Relaxed structures: P-3m1 TiTe2(0001) on Pm-3m MgAu(100)

5 cells of TiTe2(0001) on 6 of MgAu(100), with [1-100] along [010]; the film is strained by +3.2% and −0.7% in the plane and −1.1% along its normal. The learned potential PET-MAD placed the film on the substrate, for up to three pairs of terminations. DFT then relaxed up to 6 Å on each side of the interface, with the rest of the substrate held and the rest of the film rigid, and the same atoms of each slab alone.

The interface (24 Au, 24 Mg, 20 Te and 10 Ti atoms), relaxed in r2SCAN+rVV10:
78
Lattice="-6.5066 0 0 -3.2533 -9.7599 0 0 0 38.4" pbc="T T F"
Au -8.136 -8.136 7.497
Au -4.883 -8.136 7.497
Au -4.883 -4.882 7.497
Au -1.629 -4.882 7.497
Au -4.883 -1.629 7.497
Au -1.629 -1.629 7.497
Mg -6.509 -6.508 8.96
Mg -3.256 -6.508 8.96
Mg -6.509 -3.255 8.96
Mg -3.256 -3.255 8.96
Mg -3.256 -0.002 8.96
Mg -0.003 -0.002 8.96
Au -8.133 -8.132 10.667
Au -4.88 -8.132 10.667
Au -4.88 -4.879 10.667
Au -1.627 -4.879 10.667
Au -4.88 -1.625 10.667
Au -1.627 -1.625 10.667
Mg -6.507 -6.507 12.274
Mg -3.253 -6.507 12.274
Mg -6.507 -3.253 12.274
Mg -3.253 -3.253 12.274
Mg -3.253 0 12.274
Mg 0 0 12.274
Au -8.13 -8.14 13.924
Au -4.871 -8.124 13.926
Au -8.133 -4.889 13.916
Au -4.869 -4.885 13.923
Au -4.872 -1.626 13.92
Au -1.623 -1.616 13.916
Mg -3.253 -9.748 15.511
Mg -6.505 -6.521 15.513
Mg -3.233 -6.493 15.527
Mg -6.516 -3.256 15.486
Mg -3.223 -3.252 15.51
Mg -3.233 -0.012 15.523
Au -4.912 -4.84 17.145
Au -4.915 -1.66 17.14
Au -8.13 -8.184 17.182
Au -4.863 -8.086 17.184
Au -8.06 -4.894 17.193
Au -1.544 -1.619 17.194
Mg -3.217 -3.248 18.623
Mg -3.257 -6.449 18.693
Mg -3.25 -0.055 18.675
Mg -3.277 -9.719 18.794
Mg -6.533 -6.555 18.778
Mg -6.51 -3.258 18.857
Te -8.438 -7.195 21.145
Te -5.165 -5.271 21.081
Te -5.162 -1.339 21.071
Te -5.19 -9.17 21.152
Te -1.955 -3.303 21.172
Ti -9.483 -9.182 22.846
Ti -6.222 -3.299 22.817
Ti -6.233 -7.182 22.852
Ti -2.994 -5.271 22.878
Ti -2.996 -1.339 22.878
Te -7.305 -9.139 24.497
Te -4.05 -7.226 24.497
Te -7.296 -5.234 24.489
Te -4.061 -3.303 24.494
Te -0.789 -1.364 24.488
Te -5.071 -9.16 27.702
Te -8.325 -7.208 27.702
Te -5.071 -5.256 27.702
Te -1.818 -3.304 27.702
Te -5.071 -1.352 27.702
Ti -9.394 -9.174 29.387
Ti -6.141 -7.222 29.387
Ti -2.888 -5.27 29.387
Ti -6.141 -3.318 29.387
Ti -2.888 -1.366 29.387
Te -7.206 -9.164 31.078
Te -3.953 -7.212 31.078
Te -7.206 -5.26 31.078
Te -3.953 -3.308 31.078
Te -0.7 -1.356 31.078

The strained slab of P-3m1 TiTe2(0001) alone (20 Te and 10 Ti atoms), relaxed in r2SCAN+rVV10:
30
Lattice="-6.5066 0 0 -3.2533 -9.7599 0 0 0 23.04" pbc="T T F"
Te -5.116 -9.165 6.54
Te -8.369 -7.213 6.54
Te -5.116 -5.261 6.541
Te -1.863 -3.309 6.541
Te -5.116 -1.357 6.54
Ti -9.427 -9.161 8.228
Ti -6.175 -7.208 8.229
Ti -2.921 -5.258 8.23
Ti -6.173 -3.303 8.228
Ti -2.92 -1.353 8.229
Te -7.238 -9.162 9.896
Te -3.984 -7.21 9.896
Te -7.237 -5.257 9.896
Te -3.984 -3.305 9.896
Te -0.731 -1.353 9.897
Te -5.006 -9.156 13.072
Te -8.259 -7.204 13.072
Te -5.006 -5.252 13.072
Te -1.752 -3.3 13.072
Te -5.006 -1.349 13.072
Ti -9.329 -9.17 14.757
Ti -6.075 -7.218 14.757
Ti -2.822 -5.266 14.757
Ti -6.075 -3.314 14.757
Ti -2.822 -1.363 14.757
Te -7.14 -9.161 16.449
Te -3.887 -7.209 16.449
Te -7.141 -5.257 16.449
Te -3.887 -3.305 16.449
Te -0.634 -1.353 16.449

The interface (24 Au, 24 Mg, 20 Te and 10 Ti atoms), relaxed in r2SCAN+rVV10:
78
Lattice="-6.5066 0 0 -3.2533 -9.7599 0 0 0 38.4" pbc="T T F"
Mg -6.51 -9.759 7.374
Mg -3.257 -9.759 7.374
Mg -6.51 -6.505 7.374
Mg -3.257 -6.505 7.374
Mg -6.51 -3.252 7.374
Mg -3.257 -3.252 7.374
Au -8.134 -8.133 8.849
Au -4.881 -8.133 8.849
Au -4.881 -4.879 8.849
Au -1.628 -4.879 8.849
Au -4.881 -1.626 8.849
Au -1.628 -1.626 8.849
Mg -6.507 -9.758 10.544
Mg -3.254 -9.758 10.544
Mg -6.507 -6.505 10.544
Mg -3.254 -6.505 10.544
Mg -6.507 -3.252 10.544
Mg -3.254 -3.252 10.544
Au -8.133 -8.133 12.146
Au -4.88 -8.133 12.146
Au -4.88 -4.88 12.146
Au -1.627 -4.88 12.146
Au -4.88 -1.627 12.146
Au -1.627 -1.627 12.146
Mg -9.757 -9.752 13.797
Mg -6.516 -9.755 13.798
Mg -6.523 -6.509 13.795
Mg -3.243 -6.507 13.794
Mg -6.513 -3.26 13.799
Mg -3.253 -3.257 13.798
Au -4.886 -8.114 15.42
Au -4.887 -4.904 15.421
Au -4.891 -1.63 15.43
Au -1.629 -1.617 15.425
Au -8.141 -8.127 15.463
Au -1.634 -4.89 15.459
Mg -6.499 -6.503 17.127
Mg -3.276 -6.512 17.122
Mg -6.502 -3.254 17.088
Mg -3.27 -3.25 17.073
Mg -3.246 -0.002 17.085
Mg -0.02 -0.002 17.095
Au -8.136 -8.159 18.547
Au -1.642 -4.851 18.547
Au -4.889 -8.153 18.633
Au -4.869 -4.853 18.624
Au -4.875 -1.625 18.572
Au -1.634 -1.641 18.581
Te -4.924 -6.449 21.166
Te -4.938 -2.528 21.226
Te -1.682 -0.616 21.214
Te -8.206 -8.4 21.262
Te -1.696 -4.505 21.258
Ti -6 -8.397 22.908
Ti -2.782 -6.449 22.916
Ti -6.001 -4.511 22.907
Ti -2.766 -2.534 22.924
Ti -6.025 -0.609 22.922
Te -7.068 -6.452 24.547
Te -3.82 -8.403 24.562
Te -3.819 -4.493 24.563
Te -7.066 -2.562 24.56
Te -3.814 -0.578 24.558
Te -8.104 -8.405 27.772
Te -4.85 -6.453 27.772
Te -1.597 -4.501 27.772
Te -4.85 -2.549 27.772
Te -1.597 -0.597 27.772
Ti -5.92 -8.419 29.456
Ti -2.667 -6.467 29.456
Ti -5.92 -4.515 29.456
Ti -2.667 -2.563 29.456
Ti -5.92 -0.611 29.456
Te -3.732 -8.409 31.148
Te -6.985 -6.457 31.148
Te -3.732 -4.505 31.148
Te -6.985 -2.554 31.148
Te -3.732 -0.602 31.148
